Relaxed structures from a DFT study of the reaction Mg(C5H5)2(g) + H* → MgC5H5* + C5H6(g) (exchange with a surface group; the molecule's C atom bonds to the surface group's H atom, and the rest of the molecule stays on the surface) at a surface N adatom on H-covered GaN(0001)-2×2 with N adatoms

They can include metastable forms and reference structures, such as a clean host or a free molecule. Learned potentials proposed many of the starting structures, and made any amorphous part.

A slab (B3C10F9Ga48H25MgN51), relaxed in r2SCAN+rVV10 with the first 45 atoms held:
147
Lattice="11.0051 0 0 -5.5026 9.5307 0 0 0 30" pbc="T T F"
F 3.091 1.156 6
F 8.459 2.099 6
F -0.544 3.099 6
F -2.412 4.332 6
F 2.956 5.276 6
F 4.958 6.276 6
F 3.091 7.509 6
F -2.546 8.453 6
F -0.544 9.453 6
B 3.668 0 6.457
B -1.834 3.177 6.457
B 3.668 6.354 6.457
H 9.171 0 6.987
H 0.917 1.588 6.987
H 6.42 1.588 6.987
H 3.668 3.177 6.987
H 0.917 4.765 6.987
H 6.42 4.765 6.987
H -1.834 6.354 6.987
H -4.585 7.942 6.987
H 0.917 7.942 6.987
N 3.668 0 7.997
N 9.171 0 7.997
N 0.917 1.588 7.997
N 6.42 1.588 7.997
N -1.834 3.177 7.997
N 3.668 3.177 7.997
N 0.917 4.765 7.997
N 6.42 4.765 7.997
N -1.834 6.354 7.997
N 3.668 6.354 7.997
N -4.585 7.942 7.997
N 0.917 7.942 7.997
Ga 1.834 0 8.635
Ga 7.337 0 8.635
Ga -0.917 1.588 8.635
Ga 4.586 1.588 8.635
Ga 1.834 3.177 8.635
Ga 7.337 3.177 8.635
Ga -0.917 4.765 8.635
Ga 4.585 4.765 8.635
Ga -3.668 6.354 8.635
Ga 1.834 6.354 8.635
Ga -0.917 7.942 8.635
Ga 4.585 7.942 8.635
N 7.348 0.01 10.562
N -0.913 1.586 10.584
N 4.583 1.6 10.575
N 1.847 3.185 10.575
N 7.332 3.179 10.58
N -0.907 4.768 10.571
N 4.575 4.753 10.582
N 1.836 6.337 10.585
N 7.333 6.359 10.575
N -0.928 7.934 10.57
N 4.588 7.942 10.571
N -3.679 9.53 10.581
Ga 3.668 0.009 11.21
Ga 0.926 1.602 11.221
Ga 6.408 1.592 11.223
Ga -1.829 3.188 11.22
Ga 6.402 4.765 11.215
Ga -1.831 6.336 11.226
Ga 3.683 6.356 11.233
Ga 0.916 7.941 11.169
Ga 6.404 7.948 11.24
Ga 3.686 9.52 11.23
Ga 3.674 3.171 11.271
Ga 0.908 4.752 11.253
N 0.939 1.625 13.147
N 6.385 4.771 13.137
N 0.913 7.952 13.07
N 3.668 0.01 13.156
N 6.406 1.587 13.16
N -1.828 3.2 13.175
N 3.685 3.157 13.238
N 0.899 4.745 13.212
N -1.832 6.32 13.169
N 3.695 6.364 13.197
N 6.391 7.954 13.191
N 3.7 9.51 13.176
Ga 1.824 6.381 13.727
Ga -0.905 7.933 13.73
Ga 1.839 9.514 13.731
Ga 1.823 0.026 13.778
Ga -0.894 1.598 13.768
Ga 7.32 3.197 13.758
Ga 7.32 6.344 13.764
Ga 4.6 1.552 13.903
Ga 1.852 3.178 13.892
Ga -0.924 4.763 13.926
Ga 4.583 4.764 13.877
Ga 4.583 7.939 13.938
N 1.794 6.429 15.596
N -0.886 7.911 15.626
N 1.853 9.489 15.622
N 1.804 0.061 15.687
N -0.864 1.61 15.668
N 7.293 3.225 15.66
N 7.295 6.334 15.657
N 4.572 4.756 15.844
N 1.886 3.193 15.862
N 4.639 1.482 15.95
N -0.94 4.768 16.067
N 4.576 7.941 16.126
Ga 0.906 7.971 16.336
Ga 9.106 0.147 16.433
Ga 6.608 1.558 16.368
Ga 9.072 3.04 16.42
Ga 6.437 4.789 16.434
Ga -1.932 6.485 16.418
Ga -4.429 7.952 16.446
Ga -1.907 9.355 16.381
Ga 0.906 1.606 16.456
Ga 3.732 3.14 16.546
Ga 1.04 4.861 16.464
Ga 3.492 6.239 16.508
N 8.242 1.582 17.63
N -2.735 7.932 17.639
H 0.882 8.048 17.916
H 0.795 1.536 18.026
H 6.657 4.82 17.989
N 2.259 5.409 17.973
H 5.304 2.568 18.241
H 1.796 6.271 18.285
H 8.221 1.589 18.646
C 4.33 2.902 18.61
H -2.713 7.915 18.655
H 3.213 0.935 18.828
H -1.221 3.798 18.896
C 3.496 1.888 19.255
H -0.578 6.39 19.276
H 5.083 4.834 19.477
C 4.464 3.959 19.602
Mg 1.784 4.341 19.628
C -0.621 4.199 19.701
C -0.312 5.561 19.918
C 3.11 2.338 20.49
C 3.742 3.625 20.722
C -0.077 3.445 20.771
H -0.165 2.376 20.897
C 0.438 5.653 21.113
H 2.473 1.815 21.189
H 3.69 4.193 21.642
C 0.572 4.346 21.648
H 0.816 6.563 21.557
H 1.069 4.088 22.572

A slab (B3C10F9Ga48H25MgN51), relaxed in r2SCAN+rVV10 with the first 45 atoms held:
147
Lattice="11.0051 0 0 -5.5026 9.5307 0 0 0 30" pbc="T T F"
F 3.091 1.156 6
F 8.459 2.099 6
F -0.544 3.099 6
F -2.412 4.332 6
F 2.956 5.276 6
F 4.958 6.276 6
F 3.091 7.509 6
F -2.546 8.453 6
F -0.544 9.453 6
B 3.668 0 6.457
B -1.834 3.177 6.457
B 3.668 6.354 6.457
H 9.171 0 6.987
H 0.917 1.588 6.987
H 6.42 1.588 6.987
H 3.668 3.177 6.987
H 0.917 4.765 6.987
H 6.42 4.765 6.987
H -1.834 6.354 6.987
H -4.585 7.942 6.987
H 0.917 7.942 6.987
N 3.668 0 7.997
N 9.171 0 7.997
N 0.917 1.588 7.997
N 6.42 1.588 7.997
N -1.834 3.177 7.997
N 3.668 3.177 7.997
N 0.917 4.765 7.997
N 6.42 4.765 7.997
N -1.834 6.354 7.997
N 3.668 6.354 7.997
N -4.585 7.942 7.997
N 0.917 7.942 7.997
Ga 1.834 0 8.635
Ga 7.337 0 8.635
Ga -0.917 1.588 8.635
Ga 4.586 1.588 8.635
Ga 1.834 3.177 8.635
Ga 7.337 3.177 8.635
Ga -0.917 4.765 8.635
Ga 4.585 4.765 8.635
Ga -3.668 6.354 8.635
Ga 1.834 6.354 8.635
Ga -0.917 7.942 8.635
Ga 4.585 7.942 8.635
N 1.834 0 10.583
N 4.583 1.598 10.571
N 10.092 1.58 10.58
N 1.835 3.192 10.574
N 7.333 3.161 10.57
N -0.906 4.773 10.575
N 4.57 4.76 10.585
N 1.828 6.338 10.583
N -3.663 6.367 10.561
N -0.912 7.941 10.581
N 4.582 7.944 10.571
N 1.837 9.528 10.576
Ga 3.68 0.01 11.224
Ga 0.926 1.601 11.214
Ga 6.401 1.581 11.23
Ga -1.827 3.185 11.206
Ga 3.664 3.163 11.249
Ga 6.42 4.764 11.17
Ga -1.824 6.35 11.227
Ga 3.661 6.367 11.237
Ga 0.925 7.925 11.222
Ga 6.402 7.95 11.227
Ga 3.677 9.521 11.237
Ga 0.909 4.766 11.271
N 0.939 1.62 13.137
N 6.43 4.768 13.071
N 0.938 7.909 13.147
N 3.694 0.021 13.182
N 6.386 1.571 13.176
N -1.827 3.191 13.151
N 3.662 3.15 13.206
N 0.891 4.76 13.238
N -1.827 6.35 13.166
N 3.661 6.381 13.203
N 6.389 7.956 13.17
N 3.684 9.515 13.184
Ga 7.322 3.182 13.726
Ga 4.614 4.765 13.728
Ga 7.32 6.349 13.736
Ga 1.836 0.021 13.759
Ga -0.891 1.597 13.759
Ga -0.889 7.943 13.779
Ga 1.83 9.507 13.774
Ga 4.584 1.591 13.938
Ga 1.832 3.181 13.882
Ga -0.956 4.769 13.903
Ga 1.828 6.339 13.887
Ga 4.587 7.947 13.927
N 7.292 3.182 15.618
N 4.67 4.766 15.596
N 7.293 6.344 15.631
N 1.839 0.048 15.653
N -0.853 1.605 15.661
N -0.849 7.941 15.688
N 1.825 9.476 15.673
N 1.833 3.195 15.847
N 1.822 6.302 15.859
N -1.036 4.773 15.95
N 4.589 1.599 16.127
N 4.598 7.963 16.067
Ga 6.45 4.759 16.337
Ga 9.101 0.156 16.422
Ga 0.929 1.562 16.434
Ga 6.579 1.574 16.432
Ga 9.05 3.031 16.369
Ga -1.951 6.507 16.381
Ga -4.423 7.964 16.418
Ga -1.904 9.393 16.446
Ga 3.657 3.39 16.508
Ga 0.853 4.731 16.547
Ga 3.689 6.203 16.465
Ga 0.938 7.943 16.456
N 8.254 1.607 17.63
N -2.769 7.938 17.639
H 6.529 4.733 17.916
H 0.849 1.355 17.988
N 3.554 4.874 17.974
H 0.936 8.07 18.027
H -0.431 3.663 18.243
H 4.532 4.843 18.286
H 8.271 1.624 18.646
C 0.349 4.336 18.61
H -2.794 7.928 18.656
H -0.786 6.292 18.83
H 3.989 8.649 18.882
C -0.107 5.565 19.257
H 5.855 6.764 19.355
H 1.643 2.713 19.474
C 1.196 3.686 19.602
Mg 2.868 5.816 19.632
C 3.994 7.945 19.702
C 4.99 6.978 19.967
C 0.474 5.671 20.493
C 1.268 4.476 20.723
C 3.035 7.892 20.745
H 2.164 8.524 20.836
C 4.642 6.31 21.164
H 0.345 6.484 21.192
H 1.786 4.234 21.643
H 5.21 5.523 21.638
C 3.44 6.884 21.652
H 2.93 6.609 22.564

A slab (B3C5F9Ga48H19MgN51), relaxed in r2SCAN+rVV10 with the first 45 atoms held:
136
Lattice="11.0051 0 0 -5.5026 9.5307 0 0 0 30" pbc="T T F"
F 3.091 1.156 6
F 8.459 2.099 6
F -0.544 3.099 6
F -2.412 4.332 6
F 2.956 5.276 6
F 4.958 6.276 6
F 3.091 7.509 6
F -2.546 8.453 6
F -0.544 9.453 6
B 3.668 0 6.457
B -1.834 3.177 6.457
B 3.668 6.354 6.457
H 9.171 0 6.987
H 0.917 1.588 6.987
H 6.42 1.588 6.987
H 3.668 3.177 6.987
H 0.917 4.765 6.987
H 6.42 4.765 6.987
H -1.834 6.354 6.987
H -4.585 7.942 6.987
H 0.917 7.942 6.987
N 3.668 0 7.997
N 9.171 0 7.997
N 0.917 1.588 7.997
N 6.42 1.588 7.997
N -1.834 3.177 7.997
N 3.668 3.177 7.997
N 0.917 4.765 7.997
N 6.42 4.765 7.997
N -1.834 6.354 7.997
N 3.668 6.354 7.997
N -4.585 7.942 7.997
N 0.917 7.942 7.997
Ga 1.834 0 8.635
Ga 7.337 0 8.635
Ga -0.917 1.588 8.635
Ga 4.586 1.588 8.635
Ga 1.834 3.177 8.635
Ga 7.337 3.177 8.635
Ga -0.917 4.765 8.635
Ga 4.585 4.765 8.635
Ga -3.668 6.354 8.635
Ga 1.834 6.354 8.635
Ga -0.917 7.942 8.635
Ga 4.585 7.942 8.635
N 7.341 0.008 10.572
N 4.589 1.594 10.572
N 10.081 1.582 10.58
N 1.838 3.185 10.572
N 7.336 3.168 10.58
N -0.915 4.771 10.572
N 4.58 4.76 10.58
N 1.832 6.346 10.579
N -3.663 6.362 10.572
N -0.924 7.936 10.58
N 4.589 7.948 10.572
N -3.671 9.521 10.58
Ga 3.674 0.01 11.224
Ga 0.915 1.586 11.196
Ga 6.406 1.59 11.241
Ga -1.827 3.188 11.226
Ga 3.676 3.166 11.239
Ga 0.903 4.768 11.24
Ga 6.421 4.764 11.196
Ga -1.826 6.342 11.243
Ga 3.674 6.366 11.224
Ga 0.916 7.941 11.198
Ga 6.405 7.942 11.243
Ga 3.676 9.519 11.243
N 0.916 1.587 13.107
N 6.424 4.768 13.107
N 0.917 7.945 13.109
N 3.68 0.023 13.183
N 6.396 1.589 13.192
N -1.819 3.2 13.186
N 3.68 3.156 13.189
N 0.892 4.767 13.191
N -1.821 6.331 13.195
N 3.679 6.378 13.182
N 6.394 7.94 13.195
N 3.68 9.507 13.195
Ga 1.825 0.017 13.777
Ga -0.899 1.589 13.778
Ga 1.821 3.16 13.772
Ga 7.33 3.195 13.777
Ga 4.606 4.77 13.767
Ga 7.329 6.337 13.784
Ga 1.826 6.372 13.78
Ga -0.898 7.945 13.777
Ga 1.824 9.515 13.782
Ga 4.585 1.588 13.93
Ga -0.914 4.764 13.938
Ga 4.583 7.938 13.939
N 1.811 0.036 15.68
N -0.877 1.586 15.681
N 1.803 3.131 15.669
N 7.32 3.216 15.68
N 4.641 4.771 15.665
N 7.319 6.316 15.687
N 1.808 6.402 15.681
N -0.876 7.947 15.679
N 1.811 9.497 15.683
N 4.584 1.592 16.108
N -0.909 4.766 16.123
N 4.583 7.937 16.123
Ga 9.087 0.14 16.448
Ga 0.915 1.587 16.411
Ga 6.584 1.592 16.446
Ga 9.092 3.036 16.449
Ga 3.578 3.337 16.419
Ga 6.42 4.765 16.412
Ga -1.911 6.498 16.449
Ga 0.914 7.947 16.419
Ga -1.917 9.392 16.444
Ga 1.11 4.766 16.462
Ga 3.574 6.188 16.464
Ga -4.422 7.942 16.45
N 8.253 1.592 17.668
N 2.755 4.764 17.681
N -2.749 7.948 17.668
H 0.922 1.606 17.993
H 6.393 4.758 17.995
H 0.906 7.953 17.997
H 8.258 1.587 18.684
H -2.746 7.943 18.684
Mg 3.084 4.122 19.469
H 3.359 1.104 19.71
H 5.631 2.532 19.923
C 3.5 1.994 20.309
C 4.696 2.745 20.421
C 2.511 2.615 21.113
H 1.496 2.273 21.246
C 4.451 3.834 21.295
H 5.173 4.577 21.601
C 3.099 3.754 21.727
H 2.616 4.417 22.43
